Relaxed point defects in Cu7BiSc6O14 (R-3)

Each is one defect in a periodic cell, named by the atoms that it adds and removes. Nearby atoms may have rearranged, and its site needn't be the most stable one. Unless it was free, the lattice is the bulk crystal's, which may come from another functional.

One O vacancy (Bi4Cu28O55Sc24, charge +2), loosely relaxed in r2SCAN:
111
Lattice="0 10.0216 5.6952 8.679 -5.0108 5.6952 8.679 5.0108 -5.6952" pbc="T T T"
O 8.697 5.057 -3.84
Sc 9.881 3.58 -2.878
Bi 4.368 2.523 -2.813
Sc 6.862 4.691 -2.842
Sc 9.301 6.788 -2.813
Bi 13.034 2.495 -2.572
O 9.785 8.758 -1.958
O 10.878 2.082 -1.778
O 8.054 3.241 -1.837
O 5.027 4.515 -1.802
O 10.532 5.369 -1.84
O 7.463 6.467 -1.815
Cu 9.754 8.79 -0.101
Cu 5.652 0.926 0.01
Cu 14.474 0.921 0.018
Cu 10.916 2.112 0.036
Cu 8.1 3.172 -0.005
Cu 4.919 4.441 0.015
Cu 10.559 5.348 -0.021
Cu 7.411 6.462 0.009
Cu 4.31 7.455 -0.003
Cu 6.928 9.687 -0.013
Cu 9.255 11.721 -0.018
Cu 2.361 2.137 0.055
Cu 13.752 4.609 0.11
O 11.678 -0.959 1.739
O 16.676 3.036 1.737
O 9.901 8.609 1.724
O 8.678 0.006 1.828
O 5.542 1.063 1.821
O 14.278 1.089 1.82
O 11.138 2.166 1.834
O 8.034 3.117 1.822
O 4.925 4.295 1.832
O 2.054 5.425 1.76
O 10.64 5.369 1.798
O 7.355 6.498 1.834
O 13.088 7.426 1.838
O 4.329 7.493 1.84
O 6.839 9.684 1.808
O 12.442 10.651 1.847
O 9.324 11.799 1.799
O 6.396 12.929 1.769
O 3.082 -1.04 1.863
O 2.46 2.191 1.882
O 13.67 4.338 1.907
Sc 11.135 7.211 2.731
Sc 9.895 -1.425 2.825
Sc 6.84 -0.311 2.825
Sc 3.697 0.754 2.835
Sc 12.395 0.75 2.785
Sc 6.158 2.836 2.761
Sc 11.767 3.88 2.829
Sc 8.047 8.278 2.813
Sc 13.697 9.236 2.817
Sc 5.003 9.254 2.837
Sc 10.525 10.351 2.803
Sc 9.304 1.74 2.883
Sc 14.868 2.813 2.882
Sc 3.122 3.961 2.864
Sc 5.537 6.082 2.861
Sc 2.529 7.185 2.908
Sc 7.507 11.444 2.851
Bi 8.672 4.996 3.033
Sc 14.061 6.006 3.11
O 8.027 -1.804 3.794
O 10.573 0.317 3.824
O 13.028 2.51 3.847
O 15.493 4.648 3.847
O 0.614 6.806 3.843
O 14.981 7.735 3.792
O 11.828 8.921 3.782
O 8.711 10.01 3.837
O 10.976 -2.889 3.926
O 7.453 1.448 3.858
O 4.299 2.526 3.869
O 6.553 4.551 3.937
O 3.699 5.736 3.894
O 12.263 5.722 3.891
O 9.406 7.075 3.881
O 6.213 7.847 3.852
O 3.139 8.949 3.892
O 14.523 10.818 3.899
O 5.74 10.933 3.891
O 5.056 -0.415 3.986
O 10.095 3.368 3.981
Cu 6.662 1.618 5.548
Cu 8 -1.992 5.605
Cu 10.781 0.38 5.631
Cu 15.055 7.786 5.639
Cu 11.71 8.959 5.607
Cu 8.679 -4.853 5.728
Cu 4.413 2.456 5.7
Cu 6.711 4.374 5.743
Cu 3.735 5.711 5.717
Cu 12.297 5.666 5.705
Cu 9.425 6.959 5.696
Cu 6.165 7.971 5.678
Cu 3.173 8.942 5.724
Cu 8.724 10.024 5.68
Cu 10.043 3.467 5.798
O 6.915 4.549 7.533
O 12.369 5.556 7.509
O 9.353 6.778 7.504
O 6.254 7.904 7.509
O 9.891 3.559 7.615
Bi 8.615 0.072 8.155
Sc 7.489 6.461 8.423
Sc 10.575 5.366 8.554
Sc 8.154 3.397 8.774
O 8.729 5.102 9.595

One O vacancy (Bi4Cu28O55Sc24, charge +1, atomic moments summing to 0.6 μB), loosely relaxed in r2SCAN:
111
Lattice="0 10.0216 5.6952 8.679 -5.0108 5.6952 8.679 5.0108 -5.6952" pbc="T T T"
O 8.685 5.045 -3.847
Sc 9.87 3.587 -2.889
Bi 4.36 2.513 -2.832
Sc 6.862 4.689 -2.838
Sc 9.309 6.791 -2.807
Bi 13.03 2.507 -2.565
O 9.853 8.67 -1.916
O 10.859 2.09 -1.779
O 8.047 3.232 -1.834
O 5.016 4.495 -1.799
O 10.533 5.354 -1.844
O 7.459 6.46 -1.816
Cu 9.772 8.729 -0.077
Cu 6.93 9.733 -0.053
Cu 8.708 0.026 -0.021
Cu 5.648 0.921 0.009
Cu 14.472 0.925 0.035
Cu 10.91 2.115 0.039
Cu 8.097 3.168 0.001
Cu 4.922 4.429 0.022
Cu 10.551 5.338 -0.021
Cu 7.416 6.464 0.003
Cu 9.209 11.723 -0.05
Cu 2.374 2.127 0.05
Cu 13.814 4.609 0.098
O 16.65 2.986 1.739
O 11.663 -0.949 1.752
O 8.673 0.008 1.821
O 5.553 1.063 1.821
O 14.265 1.073 1.837
O 11.131 2.165 1.84
O 8.029 3.104 1.832
O 4.939 4.289 1.842
O 2.114 5.431 1.761
O 10.646 5.379 1.799
O 7.345 6.516 1.826
O 4.328 7.5 1.837
O 13.048 7.475 1.841
O 9.889 8.609 1.75
O 6.832 9.69 1.78
O 9.311 11.8 1.776
O 6.39 12.933 1.766
O 3.072 -1.029 1.856
O 2.47 2.187 1.874
O 13.649 4.291 1.888
O 12.423 10.664 1.857
Sc 9.877 -1.422 2.826
Sc 6.843 -0.297 2.841
Sc 3.703 0.763 2.84
Sc 12.387 0.756 2.801
Sc 6.158 2.826 2.822
Sc 11.782 3.893 2.827
Sc 11.146 7.219 2.75
Sc 8.036 8.284 2.815
Sc 13.682 9.243 2.826
Sc 4.994 9.252 2.824
Sc 10.512 10.36 2.799
Sc 7.497 11.448 2.833
Sc 9.29 1.732 2.89
Sc 14.856 2.818 2.888
Sc 3.124 3.948 2.899
Sc 5.527 6.079 2.851
Sc 2.519 7.183 2.903
Bi 8.665 5.007 3.009
Sc 14.091 6.035 2.982
O 8.023 -1.801 3.804
O 10.563 0.313 3.834
O 15.481 4.673 3.806
O 0.595 6.824 3.812
O 14.96 7.754 3.793
O 11.808 8.948 3.798
O 8.691 10.023 3.831
O 10.973 -2.89 3.921
O 7.446 1.451 3.896
O 4.328 2.51 3.878
O 13.015 2.504 3.856
O 6.561 4.57 3.937
O 3.7 5.75 3.907
O 12.307 5.732 3.869
O 9.394 7.073 3.883
O 6.204 7.857 3.852
O 3.137 8.955 3.886
O 14.506 10.837 3.916
O 5.732 10.933 3.885
O 5.063 -0.414 3.971
O 10.082 3.376 3.963
Cu 7.971 -2.004 5.612
Cu 10.792 0.382 5.637
Cu 15.052 7.788 5.636
Cu 11.694 8.985 5.622
Cu 8.642 -4.902 5.72
Cu 4.554 2.433 5.707
Cu 12.978 2.447 5.694
Cu 6.707 4.397 5.744
Cu 12.297 5.665 5.688
Cu 3.723 5.763 5.731
Cu 9.411 6.957 5.698
Cu 6.159 7.965 5.681
Cu 3.171 8.939 5.718
Cu 7.081 1.516 5.785
Cu 10.001 3.474 5.777
O 6.879 4.604 7.536
O 12.349 5.549 7.496
O 9.344 6.782 7.508
O 6.256 7.907 7.515
O 9.903 3.574 7.593
Bi 8.611 0.074 8.096
Sc 7.483 6.458 8.441
Sc 10.556 5.357 8.557
Sc 8.12 3.369 8.689
O 8.709 5.062 9.583

One Cu vacancy (Bi4Cu27O56Sc24, charge -1), loosely relaxed in r2SCAN:
111
Lattice="0 10.0216 5.6952 8.679 -5.0108 5.6952 8.679 5.0108 -5.6952" pbc="T T T"
O 8.674 5.013 -3.859
Sc 6.843 4.694 -2.852
Bi 4.339 2.502 -2.823
Sc 9.872 3.59 -2.846
Sc 9.32 6.77 -2.832
O 10.995 2.116 -1.803
O 8.035 3.236 -1.838
O 5.016 4.488 -1.783
O 10.53 5.338 -1.836
O 7.453 6.451 -1.843
O 10.079 8.422 -1.784
Cu 5.653 0.986 0.047
Cu 14.318 1.021 0.022
Cu 2.373 2.116 0.037
Cu 11.101 2.151 0.017
Cu 8.031 3.172 -0.019
Cu 13.557 4.315 0.015
Cu 4.977 4.404 0.037
Cu 10.642 5.402 -0.023
Cu 7.371 6.507 -0.031
Cu 12.914 7.573 0.001
Cu 10.034 8.498 0.026
Cu 6.711 9.623 0.024
Cu 9.339 11.921 0.032
O 11.658 -0.954 1.786
O 2.942 -0.903 1.767
O 8.695 -0.025 1.832
O 14.233 1.058 1.837
O 2.478 2.169 1.846
O 11.161 2.169 1.833
O 16.674 3.025 1.8
O 8.017 3.091 1.797
O 4.987 4.273 1.848
O 13.65 4.271 1.827
O 2.056 5.414 1.786
O 10.703 5.414 1.798
O 7.33 6.568 1.788
O 4.344 7.519 1.825
O 13.009 7.531 1.83
O 9.901 8.584 1.838
O 6.827 9.69 1.837
O 12.328 10.534 1.77
O 9.318 11.8 1.845
O 6.384 12.924 1.791
O 5.542 1.051 1.857
Sc 12.363 0.76 2.835
Sc 14.842 2.827 2.846
Sc 3.148 3.929 2.847
Sc 11.826 3.931 2.839
Sc 5.533 6.079 2.826
Sc 14.245 6.105 2.794
Sc 2.506 7.194 2.839
Sc 8.049 8.273 2.84
Sc 4.987 9.258 2.841
Sc 10.517 10.346 2.848
Sc 9.872 -1.434 2.851
Sc 6.866 -0.282 2.918
Sc 3.695 0.764 2.857
Sc 9.271 1.728 2.891
Sc 6.201 2.784 2.911
Bi 8.68 5.007 2.909
Sc 11.193 7.196 2.853
Sc 13.652 9.272 2.852
Sc 7.49 11.448 2.852
O 7.464 1.439 3.808
O 3.704 5.746 3.841
O 12.377 5.742 3.842
O 6.207 7.846 3.846
O 3.134 8.957 3.841
O 10.97 -2.918 3.915
O 8.052 -1.788 3.875
O 4.985 -0.568 3.9
O 10.548 0.315 3.857
O 4.329 2.502 3.868
O 13.012 2.498 3.854
O 10.069 3.421 3.91
O 6.604 4.621 3.923
O 15.293 4.602 3.903
O 0.69 6.998 3.91
O 9.368 7.023 3.925
O 14.851 7.878 3.857
O 11.798 8.968 3.852
O 8.683 10.024 3.861
O 5.725 10.938 3.922
O 14.365 10.989 3.896
Cu 3.026 9.042 5.649
Cu 8.672 -4.985 5.695
Cu 8.054 -1.972 5.683
Cu 10.71 0.339 5.668
Cu 12.995 2.499 5.686
Cu 10.055 3.535 5.719
Cu 6.663 4.741 5.734
Cu 3.705 5.612 5.651
Cu 12.36 5.619 5.655
Cu 9.331 6.904 5.739
Cu 6.338 7.881 5.661
Cu 14.971 7.93 5.668
Cu 11.711 9.019 5.663
Cu 8.704 9.992 5.696
O 7.32 1.557 7.536
O 9.906 3.57 7.528
O 6.808 4.694 7.542
O 12.347 5.546 7.479
O 9.325 6.776 7.548
O 6.425 7.924 7.479
Bi 8.642 0.046 8.506
Sc 8.019 3.229 8.492
Sc 10.502 5.318 8.548
Bi 4.347 7.531 8.46
Sc 7.493 6.437 8.559
O 8.677 5.003 9.558

One Sc vacancy (Bi4Cu28O56Sc23, charge -3), loosely relaxed in r2SCAN:
111
Lattice="0 10.0216 5.6952 8.679 -5.0108 5.6952 8.679 5.0108 -5.6952" pbc="T T T"
O 8.704 5.07 -3.892
Sc 6.872 4.708 -2.868
Sc 9.33 6.765 -2.856
Sc 9.802 3.55 -2.811
Bi 8.672 10.021 -2.489
O 7.456 6.567 -1.881
O 11.146 2.151 -1.791
O 8.098 3.556 -1.755
O 5.052 4.535 -1.768
O 10.552 5.387 -1.826
O 10.16 8.364 -1.757
Cu 7.287 6.619 -0.066
Cu 14.185 1.081 -0.041
Cu 2.371 2.043 0.009
Cu 11.255 2.157 0.026
Cu 8.009 3.174 -0.015
Cu 13.547 4.242 -0.037
Cu 5.061 4.433 0.038
Cu 10.735 5.443 -0.026
Cu 4.403 7.512 -0.01
Cu 12.95 7.56 0.005
Cu 6.525 9.471 0.007
Cu 9.507 12.061 0.028
Cu 5.529 0.912 0.131
Cu 10.119 8.426 0.054
O 6.249 13.199 1.678
O 11.679 -0.951 1.827
O 2.905 -0.801 1.752
O 14.205 1.137 1.786
O 2.5 2.163 1.819
O 7.952 2.882 1.775
O 13.615 4.29 1.78
O 10.812 5.442 1.781
O 7.235 6.592 1.755
O 4.3 7.446 1.823
O 13 7.523 1.832
O 6.691 9.462 1.782
O 12.311 10.407 1.751
O 9.643 11.879 1.793
O 8.688 -0.027 1.903
O 5.58 1.036 1.937
O 11.16 2.165 1.851
O 16.749 3.221 1.863
O 5.001 4.254 1.851
O 1.866 5.363 1.852
O 9.898 8.556 1.85
Bi 8.665 5.03 2.605
Sc 12.404 0.725 2.839
Sc 14.837 2.847 2.773
Sc 3.138 3.919 2.784
Sc 14.195 6.093 2.784
Sc 2.482 7.199 2.803
Sc 7.995 8.377 2.849
Sc 4.991 9.251 2.85
Sc 9.941 -1.457 2.859
Sc 6.86 -0.358 2.923
Sc 3.691 0.738 2.884
Sc 9.321 1.731 2.861
Sc 6.192 2.797 2.891
Sc 11.815 3.935 2.868
Sc 5.532 6.087 2.867
Sc 11.159 7.215 2.903
Sc 13.629 9.275 2.874
Sc 10.421 10.378 2.891
Bi 4.574 12.456 2.905
O 4.954 -0.701 3.844
O 13.019 2.515 3.848
O 3.663 5.711 3.825
O 9.298 6.828 3.846
O 14.888 7.842 3.792
O 3.049 8.924 3.818
O 14.289 11.063 3.825
O 10.974 -2.941 3.893
O 8.076 -1.797 3.921
O 10.549 0.334 3.894
O 7.476 1.416 3.928
O 4.338 2.52 3.869
O 9.992 3.496 3.851
O 6.728 4.614 3.875
O 15.152 4.611 3.893
O 12.391 5.741 3.852
O 0.686 7.121 3.914
O 6.176 7.792 3.884
O 11.819 8.938 3.891
O 8.828 9.825 3.975
O 5.469 10.783 4.051
Cu 3.618 5.497 5.634
Cu 14.862 8.049 5.596
Cu 2.927 9.137 5.629
Cu 8.112 -1.76 5.741
Cu 10.49 0.309 5.719
Cu 7.51 1.416 5.741
Cu 9.929 3.552 5.666
Cu 6.787 4.668 5.7
Cu 12.4 5.617 5.661
Cu 9.256 6.853 5.677
Cu 6.394 7.87 5.678
Cu 11.773 9.022 5.707
Cu 0.067 10.023 5.672
Cu 8.74 9.902 5.766
O 9.887 3.585 7.475
O 6.812 4.698 7.522
O 12.364 5.567 7.473
O 9.305 6.795 7.509
O 6.502 7.946 7.486
O 7.419 1.448 7.559
Bi 4.264 7.513 8.222
Sc 8.045 3.276 8.487
Sc 10.539 5.355 8.51
Sc 7.483 6.454 8.569
O 8.674 5.013 9.53

One Sc vacancy (Bi4Cu28O56Sc23, charge -2, atomic moments summing to 1 μB), loosely relaxed in r2SCAN:
111
Lattice="0 10.0216 5.6952 8.679 -5.0108 5.6952 8.679 5.0108 -5.6952" pbc="T T T"
O 8.704 5.071 -3.893
Sc 6.873 4.709 -2.87
Sc 9.332 6.767 -2.856
Sc 9.8 3.554 -2.8
Bi 8.668 10.017 -2.505
O 7.453 6.57 -1.877
O 11.137 2.148 -1.787
O 5.05 4.532 -1.765
O 10.553 5.39 -1.825
O 10.159 8.368 -1.757
O 8.095 3.561 -1.749
Cu 7.283 6.642 -0.064
Cu 14.184 1.081 -0.034
Cu 2.367 2.043 0.009
Cu 11.247 2.156 0.029
Cu 8.009 3.177 -0.01
Cu 13.552 4.244 -0.035
Cu 5.061 4.433 0.038
Cu 10.747 5.456 -0.027
Cu 4.41 7.513 -0.01
Cu 12.95 7.56 0.011
Cu 6.487 9.443 0.014
Cu 9.572 12.099 0.009
Cu 5.522 0.898 0.134
Cu 10.12 8.428 0.052
O 12.312 10.411 1.746
O 6.245 13.206 1.668
O 11.683 -0.956 1.825
O 2.906 -0.801 1.757
O 14.202 1.138 1.79
O 2.501 2.161 1.817
O 7.953 2.881 1.778
O 5.004 4.257 1.849
O 13.615 4.291 1.781
O 10.816 5.445 1.78
O 7.233 6.596 1.753
O 4.306 7.45 1.821
O 12.998 7.522 1.838
O 9.894 8.559 1.847
O 6.681 9.46 1.782
O 9.662 11.892 1.773
O 8.69 -0.036 1.89
O 5.579 1.033 1.936
O 11.161 2.165 1.852
O 16.749 3.22 1.858
O 1.865 5.359 1.852
Bi 8.671 5.033 2.607
Sc 12.4 0.727 2.843
Sc 14.838 2.85 2.768
Sc 3.14 3.916 2.786
Sc 14.197 6.093 2.784
Sc 2.485 7.199 2.784
Sc 7.994 8.368 2.848
Sc 9.943 -1.456 2.866
Sc 6.86 -0.36 2.927
Sc 3.694 0.743 2.893
Sc 9.322 1.727 2.863
Sc 6.192 2.794 2.897
Sc 11.814 3.938 2.865
Sc 5.533 6.085 2.874
Sc 11.155 7.215 2.903
Sc 4.984 9.247 2.863
Sc 13.629 9.279 2.869
Sc 10.427 10.38 2.88
Bi 4.568 12.459 2.895
O 4.955 -0.699 3.846
O 9.988 3.498 3.846
O 3.661 5.714 3.821
O 14.888 7.844 3.789
O 3.042 8.92 3.831
O 14.291 11.059 3.834
O 10.979 -2.945 3.896
O 8.079 -1.799 3.917
O 10.55 0.332 3.896
O 7.478 1.413 3.924
O 4.34 2.523 3.875
O 13.019 2.515 3.85
O 6.733 4.615 3.874
O 15.152 4.607 3.904
O 12.392 5.743 3.858
O 9.295 6.831 3.853
O 0.695 7.123 3.905
O 6.176 7.792 3.889
O 11.816 8.944 3.891
O 8.83 9.822 3.968
O 5.461 10.785 4.058
Cu 3.618 5.499 5.63
Cu 14.851 8.058 5.59
Cu 2.904 9.121 5.64
Cu 8.119 -1.755 5.735
Cu 10.487 0.308 5.719
Cu 7.51 1.413 5.738
Cu 9.916 3.549 5.66
Cu 6.792 4.666 5.698
Cu 12.411 5.621 5.666
Cu 9.257 6.853 5.682
Cu 6.391 7.864 5.681
Cu 11.764 9.035 5.706
Cu 0.064 10.021 5.672
Cu 8.747 9.854 5.755
O 9.888 3.587 7.469
O 6.813 4.7 7.519
O 12.364 5.556 7.473
O 9.307 6.796 7.512
O 6.499 7.945 7.486
O 7.419 1.445 7.557
Bi 4.271 7.504 8.241
Sc 8.043 3.276 8.478
Sc 10.537 5.353 8.507
Sc 7.479 6.453 8.571
O 8.676 5.011 9.531

One Bi vacancy (Bi3Cu28O56Sc24, charge -3), relaxed in r2SCAN:
111
Lattice="0 10.0216 5.6952 8.679 -5.0108 5.6952 8.679 5.0108 -5.6952" pbc="T T T"
O 8.679 5.009 -3.87
Bi 4.34 2.506 -2.847
Sc 9.871 3.579 -2.849
Sc 6.844 4.693 -2.849
Sc 9.322 6.757 -2.849
Bi 8.679 10.019 -2.847
O 8.042 3.245 -1.859
O 10.525 5.34 -1.857
O 7.468 6.445 -1.859
O 10.967 2.099 -1.806
O 5.015 4.484 -1.804
O 10.054 8.446 -1.805
Cu 5.657 1.004 0.046
Cu 14.323 0.993 0.031
Cu 2.377 2.127 0.032
Cu 11.045 2.105 0.011
Cu 8.018 3.114 -0.041
Cu 4.984 4.413 0.012
Cu 13.654 4.401 0.042
Cu 10.651 5.388 -0.039
Cu 7.367 6.531 -0.041
Cu 4.342 7.515 -0.004
Cu 10.004 8.503 0.012
Cu 6.72 9.625 0.044
Cu 9.333 11.908 0.032
O 7.969 2.962 1.739
O 10.808 5.419 1.741
O 7.26 6.649 1.739
O 2.97 -0.928 1.78
O 11.651 -0.935 1.773
O 8.673 -0.001 1.832
O 14.231 1.06 1.841
O 2.483 2.177 1.842
O 11.156 2.162 1.817
O 16.676 3.035 1.781
O 4.974 4.288 1.817
O 2.044 5.408 1.774
O 4.343 7.519 1.832
O 13.019 7.509 1.832
O 9.905 8.578 1.817
O 12.341 10.555 1.774
O 9.323 11.792 1.842
O 6.39 12.922 1.781
O 5.549 1.063 1.856
O 13.661 4.274 1.852
O 6.826 9.693 1.855
Sc 9.86 -1.391 2.828
Sc 6.857 -0.273 2.836
Sc 9.276 1.901 2.841
Sc 6.288 2.939 2.846
Sc 11.669 3.974 2.847
Sc 5.689 6.045 2.844
Sc 14.166 6.073 2.835
Sc 11.07 7.082 2.845
Sc 2.545 7.187 2.829
Sc 8.081 8.115 2.848
Sc 5.014 9.231 2.835
Sc 13.631 9.233 2.829
Sc 3.724 0.786 2.862
Sc 12.344 0.788 2.855
Sc 14.812 2.833 2.861
Sc 3.19 3.947 2.857
Sc 10.501 10.293 2.855
Sc 7.497 11.411 2.862
O 8.034 -1.773 3.849
O 10.532 0.326 3.836
O 3.696 5.747 3.837
O 14.875 7.843 3.848
O 3.126 8.96 3.848
O 11.808 8.957 3.836
O 10.966 -2.903 3.91
O 5.015 -0.536 3.916
O 7.452 1.442 3.873
O 4.338 2.51 3.856
O 13.014 2.501 3.857
O 15.312 4.611 3.917
O 12.382 5.732 3.874
O 0.682 6.986 3.91
O 6.201 7.856 3.874
O 8.683 10.019 3.856
O 14.386 10.948 3.908
O 5.707 10.954 3.919
O 10.097 3.367 3.951
O 6.549 4.601 3.952
O 9.389 7.058 3.953
Cu 10.638 0.391 5.647
Cu 3.698 5.623 5.648
Cu 11.702 9.018 5.647
Cu 8.026 -1.889 5.658
Cu 7.358 1.517 5.679
Cu 4.339 2.499 5.692
Cu 9.988 3.483 5.731
Cu 6.708 4.629 5.732
Cu 12.376 5.611 5.68
Cu 9.337 6.907 5.733
Cu 6.313 7.91 5.68
Cu 14.979 7.893 5.658
Cu 3.032 9.027 5.657
Cu 8.677 10.017 5.691
O 7.305 1.572 7.496
O 9.89 3.573 7.549
O 6.831 4.679 7.549
O 12.344 5.538 7.496
O 6.39 7.92 7.497
O 9.316 6.775 7.55
Sc 8.036 3.263 8.539
Sc 10.512 5.326 8.539
Sc 7.488 6.439 8.54
Bi 4.337 7.515 8.539
O 8.679 5.01 9.562
Cu 8.679 5.01 11.388

One Bi vacancy (Bi3Cu28O56Sc24, charge -2, atomic moments summing to 1.1 μB), relaxed in r2SCAN:
111
Lattice="0 10.0216 5.6952 8.679 -5.0108 5.6952 8.679 5.0108 -5.6952" pbc="T T T"
O 8.679 5.01 -3.868
Sc 9.871 3.579 -2.854
Sc 6.842 4.694 -2.854
Sc 9.322 6.759 -2.853
Bi 4.341 2.508 -2.846
O 8.04 3.243 -1.854
O 10.528 5.34 -1.852
O 7.466 6.448 -1.854
O 10.964 2.099 -1.801
O 5.016 4.487 -1.799
O 10.055 8.444 -1.799
Cu 5.662 1.004 0.044
Cu 14.324 0.992 0.031
Cu 2.377 2.126 0.032
Cu 11.042 2.103 0.013
Cu 8.013 3.104 -0.039
Cu 4.988 4.416 0.015
Cu 13.656 4.399 0.041
Cu 10.663 5.396 -0.037
Cu 7.352 6.549 -0.039
Cu 4.341 7.515 -0.004
Cu 10 8.504 0.015
Cu 6.719 9.62 0.041
Cu 9.332 11.909 0.032
O 7.971 2.959 1.737
O 10.809 5.421 1.739
O 7.255 6.65 1.738
O 2.97 -0.929 1.779
O 11.649 -0.935 1.773
O 8.675 -0.002 1.829
O 14.229 1.061 1.84
O 2.485 2.178 1.842
O 11.154 2.164 1.817
O 16.676 3.036 1.78
O 4.977 4.288 1.819
O 2.043 5.41 1.774
O 4.343 7.517 1.83
O 13.019 7.51 1.83
O 9.904 8.575 1.819
O 12.342 10.554 1.774
O 9.323 11.791 1.842
O 6.389 12.923 1.78
O 5.554 1.064 1.853
O 13.66 4.276 1.85
O 6.825 9.689 1.851
Sc 9.863 -1.391 2.838
Sc 6.857 -0.276 2.84
Sc 9.278 1.897 2.844
Sc 6.287 2.935 2.844
Sc 11.674 3.974 2.847
Bi 0.001 5.007 2.848
Sc 5.683 6.047 2.844
Sc 14.17 6.072 2.838
Sc 11.072 7.084 2.847
Sc 2.544 7.186 2.835
Sc 8.077 8.119 2.844
Sc 5.013 9.232 2.835
Sc 13.631 9.235 2.837
Bi 13.013 12.527 2.845
Sc 3.725 0.784 2.852
Sc 12.346 0.786 2.856
Sc 14.813 2.834 2.853
Sc 3.186 3.947 2.854
Sc 10.502 10.297 2.853
Sc 7.495 11.411 2.851
O 8.034 -1.772 3.849
O 10.533 0.33 3.84
O 3.697 5.745 3.84
O 14.874 7.842 3.848
O 3.128 8.959 3.847
O 11.804 8.956 3.839
O 10.967 -2.904 3.91
O 5.015 -0.535 3.915
O 7.454 1.445 3.873
O 4.339 2.508 3.858
O 13.014 2.503 3.858
O 15.312 4.609 3.916
O 12.38 5.732 3.875
O 0.682 6.985 3.91
O 6.203 7.854 3.876
O 8.681 10.019 3.859
O 14.386 10.95 3.909
O 5.71 10.953 3.919
O 10.1 3.367 3.95
O 6.548 4.599 3.952
O 9.386 7.06 3.953
Cu 10.638 0.395 5.649
Cu 3.696 5.625 5.649
Cu 11.699 9.018 5.648
Cu 8.027 -1.889 5.658
Cu 7.362 1.515 5.677
Cu 4.339 2.5 5.692
Cu 9.998 3.466 5.728
Cu 6.699 4.622 5.729
Cu 12.372 5.608 5.678
Cu 9.341 6.913 5.729
Cu 6.314 7.912 5.679
Cu 14.98 7.894 5.657
Cu 3.032 9.028 5.657
Cu 0 10.021 5.694
Cu 8.676 10.017 5.691
O 7.305 1.574 7.493
O 9.891 3.57 7.543
O 6.829 4.679 7.544
O 12.343 5.537 7.494
O 9.318 6.777 7.544
O 6.392 7.92 7.494
Sc 8.037 3.263 8.545
Sc 10.512 5.325 8.544
Sc 7.489 6.439 8.546
O 8.679 5.009 9.561

One interstitial O atom (Bi4Cu28O57Sc24, charge -2), relaxed in r2SCAN:
113
Lattice="0 10.0216 5.6952 8.679 -5.0108 5.6952 8.679 5.0108 -5.6952" pbc="T T T"
O 8.682 4.999 -3.862
Sc 9.321 6.75 -2.911
Sc 9.867 3.573 -2.849
Sc 6.84 4.67 -2.771
Bi 13.032 2.488 -2.585
Bi 8.66 10.02 -2.61
O 10.543 5.356 -1.856
O 10.89 2.081 -1.768
O 8.082 3.247 -1.768
O 5.02 4.484 -1.806
O 7.493 6.486 -1.836
O 10.118 8.355 -1.789
Cu 5.574 1.062 -0.015
Cu 10.975 1.991 0.049
Cu 2.474 2.162 -0.013
Cu 8.097 3.186 0.043
Cu 4.972 4.299 -0.011
Cu 13.755 4.46 0.016
Cu 10.498 5.452 -0.028
Cu 7.46 6.477 -0.01
Cu 9.998 8.41 0.015
Cu 9.251 12.045 0.046
Cu 14.403 0.883 0.064
Cu 6.582 9.635 0.063
O 11.529 -0.801 1.801
O 8.687 0.005 1.834
O 5.56 1.086 1.801
O 11.153 2.149 1.847
O 2.503 2.158 1.803
O 16.71 3.138 1.817
O 4.959 4.271 1.805
O 13.665 4.266 1.807
O 10.576 5.404 1.799
O 7.38 6.511 1.819
O 4.331 7.52 1.834
O 13.018 7.517 1.796
O 9.879 8.581 1.806
O 12.415 10.699 1.806
O 9.302 11.815 1.844
O 6.559 12.965 1.8
O 3.057 -1.037 1.874
O 14.25 1.055 1.865
O 8.046 3.149 1.864
O 1.931 5.393 1.865
O 6.807 9.68 1.865
Sc 6.85 -0.315 2.783
Sc 3.709 0.757 2.822
Sc 9.329 1.745 2.849
Sc 6.17 2.831 2.822
Sc 14.844 2.82 2.836
Sc 3.142 3.928 2.825
Sc 11.816 3.925 2.802
Sc 5.524 6.091 2.787
Sc 14.201 6.082 2.835
Sc 11.185 7.21 2.836
Sc 8.038 8.285 2.839
Sc 13.67 9.258 2.834
Sc 10.508 10.353 2.798
Sc 9.894 -1.423 2.925
Sc 12.38 0.739 2.915
Sc 2.504 7.206 2.851
Sc 4.965 9.279 2.926
Sc 7.469 11.459 2.914
Bi 8.687 5.03 3.083
O 14.927 7.84 3.75
O 7.447 1.44 3.84
O 4.34 2.506 3.833
O 13.019 2.532 3.846
O 3.707 5.729 3.845
O 12.346 5.703 3.751
O 11.783 9.006 3.75
O 8.701 10.009 3.846
O 10.966 -2.904 3.888
O 7.994 -1.766 3.858
O 5.065 -0.419 3.908
O 10.506 0.366 3.928
O 10.103 3.386 3.924
O 6.518 4.597 3.905
O 15.194 4.595 3.942
O 0.694 7.058 3.923
O 9.4 7.093 3.943
O 6.209 7.805 3.864
O 3.116 8.912 3.935
O 14.467 10.853 3.944
O 5.712 10.95 3.886
Cu 12.354 5.52 5.614
Cu 15.08 7.938 5.612
Cu 11.621 9.091 5.612
Cu 8.023 -1.79 5.684
Cu 10.551 0.408 5.739
Cu 7.385 1.356 5.668
Cu 4.342 2.505 5.661
Cu 12.951 2.698 5.687
Cu 10.144 3.501 5.743
Cu 6.622 4.672 5.709
Cu 3.813 5.729 5.673
Cu 6.197 7.832 5.691
Cu 3.104 8.903 5.749
Cu 17.223 9.867 5.687
Cu 8.88 9.983 5.687
Cu 9.395 7.019 5.759
O 13.018 7.518 5.906
O 7.392 1.445 7.495
O 9.925 3.575 7.543
O 6.832 4.69 7.499
O 12.287 5.374 7.498
O 6.275 7.887 7.519
O 9.322 6.801 7.561
Bi 13.018 7.517 8.013
Sc 8.052 3.261 8.495
Sc 7.495 6.433 8.53
Sc 10.531 5.339 8.616
O 8.657 4.999 9.542
